Relaxed surfaces of InK4Tl3Al4Na4F24 (P-42m)

Miller indices refer to the conventional cell with roughly a = 8.1 Å, c = 8.1 Å. A slab's termination, or an adsorbate's site, needn't be the most stable one. Unless it was free, the lattice is the bulk crystal's, which may come from another functional.

A (110) slab (12 Al, 72 F, 3 In, 12 K, 12 Na and 9 Tl atoms), relaxed in r2SCAN+rVV10 with the first 48 atoms held:
120
Lattice="8.1494 0 0 0 11.5142 0 0 0 32.5283" pbc="T T F"
F 6.137 1.6 13.234
F 6.167 4.167 13.23
F 6.167 7.347 13.23
F 6.137 9.915 13.234
F 2.012 1.287 13.547
F 1.982 4.474 13.537
F 1.982 7.04 13.537
F 2.012 10.227 13.547
F 0.189 0 14.849
Al 1.998 0 14.83
F 3.822 0 14.803
Na 6.099 0 14.826
K 0 2.879 14.826
Tl 4.075 2.879 14.826
F 0.189 5.757 14.803
Al 1.998 5.757 14.822
F 3.822 5.757 14.849
Na 6.099 5.757 14.825
K 0 8.636 14.826
Tl 4.075 8.636 14.826
F 1.982 1.283 16.115
F 2.012 4.47 16.105
F 2.012 7.044 16.105
F 1.982 10.232 16.115
F 6.167 1.59 16.422
F 6.137 4.158 16.418
F 6.137 7.357 16.418
F 6.167 9.924 16.422
K 0 0 17.704
In 4.075 0 17.704
Na 2.05 2.878 17.704
F 4.327 2.901 17.704
Al 6.151 2.875 17.704
F 7.96 2.855 17.704
Tl 0 5.757 17.704
K 4.075 5.757 17.704
Na 2.05 8.636 17.704
F 4.327 8.613 17.704
Al 6.151 8.639 17.704
F 7.96 8.659 17.704
F 6.167 1.59 18.987
F 6.137 4.158 18.991
F 6.137 7.357 18.991
F 6.167 9.924 18.987
F 1.982 1.283 19.294
F 2.012 4.47 19.304
F 2.012 7.044 19.304
F 1.982 10.232 19.294
F 1.999 1.34 7.899
F 1.93 4.412 7.933
F 1.93 7.102 7.933
F 1.999 10.174 7.899
Tl 3.804 2.885 8.703
Tl 3.804 8.629 8.703
F 0.194 0 9.144
Al 2.036 0 9.062
F 3.882 0 9.088
Al 1.943 5.757 9.089
F 3.796 5.757 9.108
Na 6.092 0 9.214
K 0.171 2.862 9.216
F 0.117 5.757 9.187
Na 6.027 5.757 9.237
K 0.171 8.653 9.216
F 2.097 1.287 10.391
F 1.99 4.482 10.432
F 1.99 7.032 10.432
F 2.097 10.227 10.391
F 6.179 1.607 10.646
F 6.214 4.142 10.642
F 6.214 7.373 10.642
F 6.179 9.907 10.646
K 4.079 0 11.944
F 4.34 2.856 11.907
Al 6.151 2.884 11.939
In 3.994 5.757 11.928
Al 6.151 8.63 11.939
F 4.34 8.658 11.907
Tl 0.026 0 11.981
Na 2.085 2.871 11.982
F 7.974 2.894 11.972
K 8.136 5.757 11.989
Na 2.085 8.644 11.982
F 7.974 8.621 11.972
Na 6.134 0 20.549
F 0.205 0 20.599
Al 2.005 0 20.596
F 3.836 0 20.607
K 0.001 2.869 20.557
Tl 4.091 2.913 20.572
F 0.171 5.757 20.574
Al 1.999 5.757 20.588
F 3.809 5.757 20.565
Na 6.058 5.757 20.567
K 0.001 8.645 20.557
Tl 4.091 8.601 20.572
F 2.034 1.277 21.89
F 1.934 4.481 21.863
F 1.934 7.033 21.863
F 2.034 10.237 21.89
F 6.128 4.148 22.128
F 6.128 7.366 22.128
F 6.251 1.58 22.154
F 6.251 9.934 22.154
Na 2.095 2.917 23.317
K 8.031 5.757 23.287
Na 2.095 8.597 23.317
K 4.353 0 23.364
F 4.333 2.788 23.422
F 7.997 3.006 23.433
F 7.997 8.508 23.433
F 4.333 8.726 23.422
Al 6.17 2.887 23.453
Al 6.17 8.628 23.453
Tl 7.995 0 23.754
In 4.412 5.757 24.212
F 6.083 4.286 24.615
F 6.083 7.228 24.615
F 6.209 1.589 24.655
F 6.209 9.925 24.655

A (111) slab (20 Al, 120 F, 5 In, 20 K, 20 Na and 15 Tl atoms), relaxed in r2SCAN+rVV10 with the first 76 atoms held:
200
Lattice="11.5142 0 0 5.7571 9.9778 0 0 0 39.0564" pbc="T T F"
F 10.232 2.549 15.847
F 12.797 2.549 15.847
F 11.514 4.808 15.837
F 4.47 2.579 15.856
F 7.044 2.579 15.856
F 5.757 4.782 15.874
F 7.347 7.631 15.905
F 9.915 7.604 15.891
F 13.114 7.604 15.891
F 15.681 7.631 15.905
F 8.613 9.836 15.892
F 14.416 9.836 15.892
Tl 5.757 0.012 16.001
K 11.514 0.012 16.001
Tl 8.636 5.001 16.001
Tl 14.393 5.001 16.001
Na 2.878 1.687 17.184
Na 8.636 1.687 17.184
Na 5.757 6.655 17.169
Na 11.514 6.655 17.17
F 1.283 0.714 18.444
F 10.232 0.714 18.444
K 5.757 3.34 18.352
In 11.514 3.34 18.352
K 8.636 8.329 18.352
K 14.393 8.329 18.352
F 5.757 8.497 18.443
F 4.47 0.733 18.469
F 7.044 0.733 18.469
F 2.901 3.546 18.498
F 8.613 3.546 18.498
F 4.158 5.767 18.491
F 7.357 5.767 18.491
F 9.924 5.789 18.512
F 13.104 5.789 18.512
F 11.514 8.47 18.48
Al 5.757 9.963 19.502
Al 11.514 9.959 19.508
Al 8.639 5.036 19.551
Al 14.389 5.036 19.551
F 5.757 1.487 20.539
F 10.232 9.205 20.549
F 12.797 9.205 20.549
F 11.514 1.46 20.577
F 4.158 4.282 20.594
F 7.357 4.282 20.594
F 9.924 4.309 20.607
F 13.104 4.309 20.607
F 8.659 6.514 20.594
F 14.37 6.514 20.594
F 7.044 9.235 20.558
F 15.984 9.235 20.558
Tl 2.879 1.679 20.703
Tl 8.636 1.679 20.703
Tl 5.757 6.668 20.703
K 11.514 6.668 20.703
Na 5.757 3.333 21.872
Na 11.514 3.333 21.871
Na 8.636 8.343 21.886
Na 14.392 8.343 21.886
In 5.757 0.019 23.055
K 11.514 0.019 23.055
K 8.636 5.007 23.055
K 14.393 5.007 23.055
F 11.514 5.175 23.145
F 10.232 7.37 23.146
F 12.797 7.37 23.146
F 2.856 0.225 23.2
F 8.658 0.225 23.2
F 1.6 2.446 23.194
F 9.915 2.446 23.194
F 4.167 2.468 23.214
F 7.347 2.468 23.214
F 5.757 5.149 23.182
F 4.47 7.389 23.171
F 7.044 7.389 23.171
Na 8.791 8.396 8.071
Na 14.238 8.396 8.071
In 5.757 0.678 8.819
F 4.459 7.433 8.909
F 7.055 7.433 8.909
F 2.772 0.265 9.035
F 8.743 0.265 9.035
F 5.757 5.188 9.034
F 10.2 7.207 9.041
F 12.829 7.207 9.041
F 4.237 2.414 9.094
F 7.277 2.414 9.094
K 2.882 4.879 9.1
K 8.632 4.879 9.1
K 11.514 0.297 9.187
F 1.645 2.503 9.204
F 9.869 2.503 9.204
F 11.514 5.05 9.195
Al 5.757 6.693 9.954
Al 2.914 1.699 10.138
Al 8.6 1.699 10.138
Al 11.514 6.578 10.102
F 4.284 0.883 11.031
F 7.23 0.883 11.031
F 5.757 8.217 10.983
F 4.465 5.974 11.074
F 7.049 5.974 11.074
F 11.514 8.091 11.117
F 3.053 3.131 11.246
F 8.461 3.131 11.246
Tl 11.514 3.361 11.193
K 5.757 3.467 11.238
F 10.222 5.903 11.234
F 12.806 5.903 11.234
F 1.7 0.93 11.255
F 9.814 0.93 11.255
Tl 8.662 8.289 11.345
Tl 14.366 8.289 11.345
Na 11.514 9.947 12.446
Na 11.514 0.011 12.478
Na 2.893 5 12.497
Na 8.621 5 12.497
K 11.514 6.628 13.642
In 5.757 6.67 13.611
K 2.872 1.687 13.665
K 8.642 1.687 13.665
F 5.757 1.847 13.726
F 4.48 4.053 13.745
F 7.034 4.053 13.745
F 11.514 1.799 13.797
F 10.219 4.052 13.776
F 12.81 4.052 13.776
F 8.651 6.87 13.795
F 14.378 6.87 13.795
F 7.343 9.103 13.81
F 9.907 9.09 13.782
F 13.121 9.09 13.782
F 15.685 9.103 13.81
Al 5.757 3.309 14.797
Al 11.514 3.3 14.798
Al 8.63 8.358 14.853
Al 14.398 8.358 14.853
Al 5.757 6.639 24.201
Al 11.514 6.643 24.2
Al 2.881 1.714 24.257
Al 8.633 1.714 24.257
F 5.757 8.14 25.249
F 1.595 0.958 25.292
F 4.163 0.979 25.309
F 7.351 0.979 25.309
F 9.919 0.958 25.292
F 2.897 3.192 25.296
F 8.617 3.192 25.296
F 4.479 5.889 25.252
F 7.035 5.889 25.252
F 10.228 5.917 25.259
F 12.8 5.917 25.259
F 11.514 8.119 25.269
K 5.757 3.331 25.396
Tl 11.514 3.348 25.407
Tl 8.651 8.346 25.438
Tl 14.378 8.346 25.438
Na 11.514 0.028 26.566
Na 8.638 5.035 26.578
Na 14.391 5.035 26.578
Na 11.514 9.966 26.57
In 5.757 6.742 27.645
K 11.514 6.701 27.732
K 2.879 1.621 27.841
K 8.635 1.621 27.841
F 5.757 1.832 27.801
F 11.514 1.894 27.838
F 4.461 4.057 27.828
F 7.053 4.057 27.828
F 10.218 4.156 27.923
F 12.81 4.156 27.923
F 9.954 9.023 27.906
F 13.074 9.023 27.906
F 7.352 9.074 27.898
F 15.677 9.074 27.898
F 8.631 6.825 28.001
F 14.397 6.825 28.001
Al 5.757 3.306 28.866
Al 11.514 3.349 28.94
Al 8.645 8.357 29.019
Al 14.383 8.357 29.019
F 4.46 2.57 29.86
F 7.054 2.57 29.86
F 10.219 2.598 29.909
F 12.81 2.598 29.909
F 5.757 4.77 29.94
F 8.66 9.876 29.922
F 14.369 9.876 29.922
K 11.514 0.168 29.964
F 11.514 4.836 30.004
F 9.922 7.596 30.046
F 13.106 7.596 30.046
Tl 2.878 4.668 30.089
Tl 8.636 4.668 30.089
F 7.327 7.704 30.074
F 15.702 7.704 30.074
Tl 5.757 0.212 30.167
Na 5.757 6.616 30.949
Na 11.514 6.68 31.059

A (101) slab (12 Al, 72 F, 3 In, 12 K, 12 Na and 9 Tl atoms), relaxed in r2SCAN+rVV10 with the first 48 atoms held:
120
Lattice="8.1418 0 0 0 11.5196 0 0 0 32.586" pbc="T T F"
F 2.03 4.468 13.227
F 2.052 7.019 13.234
F 2.019 1.304 13.279
F 2.031 10.282 13.286
F 6.123 1.572 13.546
F 6.112 4.155 13.54
F 6.09 7.376 13.591
F 6.111 9.974 13.594
K 0 0.011 14.841
K 4.071 0.011 14.841
F 7.925 2.849 14.805
F 4.292 2.869 14.827
Al 6.109 2.861 14.815
Tl 0 5.77 14.841
K 4.071 5.77 14.841
Na 2.035 8.642 14.832
Na 2.035 2.899 14.85
F 4.292 8.672 14.855
Al 6.109 8.68 14.867
F 7.925 8.692 14.877
F 6.111 1.566 16.088
F 6.09 4.165 16.091
F 6.112 7.386 16.142
F 6.123 9.969 16.136
F 2.031 1.259 16.396
F 2.052 4.522 16.448
F 2.019 10.237 16.403
F 2.03 7.073 16.455
F 3.85 0 17.699
Na 6.107 0.023 17.73
In 0 2.893 17.721
Tl 4.071 2.893 17.721
F 3.85 5.787 17.743
Na 6.107 5.764 17.712
K 0 8.653 17.721
Tl 4.071 8.653 17.721
F 0.217 11.497 17.679
Al 2.033 11.507 17.691
F 0.217 5.809 17.763
Al 2.033 5.799 17.751
F 2.052 1.265 18.994
F 2.031 4.527 19.046
F 2.019 7.069 19.039
F 2.03 10.233 18.987
F 6.123 7.337 19.306
F 6.112 9.92 19.3
F 6.09 1.622 19.351
F 6.111 4.22 19.354
F 6.119 1.551 7.908
F 6.063 4.229 7.943
F 6.014 7.311 7.923
F 6.084 10.003 7.91
Tl 7.905 0.018 8.69
Al 6.073 8.641 9.05
Al 6.118 2.898 9.074
F 7.964 2.952 9.129
K 7.851 5.772 9.11
F 7.925 8.579 9.094
K 4.279 0.023 9.211
Na 2.027 2.839 9.215
F 4.264 2.833 9.152
K 4.306 5.75 9.158
F 4.23 8.715 9.156
Na 1.995 8.693 9.263
F 6.189 1.586 10.39
F 6.115 4.145 10.45
F 6.074 7.386 10.429
F 6.16 9.945 10.391
F 2.037 4.481 10.613
F 2.049 6.972 10.579
F 2.041 1.303 10.7
F 2.073 10.307 10.674
F 0.223 5.719 11.895
Al 2.032 5.744 11.925
F 3.851 5.752 11.941
In 8.055 8.712 11.944
F 0.219 0.031 11.996
Al 2.028 0.034 11.989
F 3.859 0.026 11.996
Na 6.13 0.016 11.982
Tl 4.095 2.881 11.974
K 8.13 2.865 11.959
Na 6.115 5.773 12.015
Tl 4.058 8.656 11.991
Na 2.082 2.887 20.548
F 7.925 8.62 20.549
K 4.09 0.015 20.572
Al 6.126 2.925 20.646
F 7.948 2.938 20.619
K 0.016 5.81 20.586
K 4.077 5.775 20.578
F 4.288 8.633 20.616
Al 6.123 8.626 20.584
Na 2.011 8.662 20.59
Tl 0.025 11.493 20.58
F 4.322 2.919 20.678
F 6.095 7.331 21.835
F 6.078 9.926 21.841
F 6.168 1.645 21.939
F 6.177 4.207 21.924
F 2.172 1.309 22.146
F 2.099 4.507 22.091
F 2.04 7.072 22.139
F 2.105 10.255 22.158
Na 6.176 11.475 23.333
F 0.264 0.092 23.408
K 0.25 2.894 23.351
F 0.217 5.713 23.362
Al 2.042 5.767 23.421
F 3.88 5.831 23.405
Na 6.137 5.833 23.361
F 3.929 11.473 23.448
Al 2.095 0.024 23.465
Tl 4.055 8.644 23.46
Tl 3.909 2.904 23.762
In 0.337 8.651 24.175
F 2.061 4.451 24.604
F 1.973 7.13 24.629
F 2.003 10.161 24.642
F 2.11 1.331 24.654
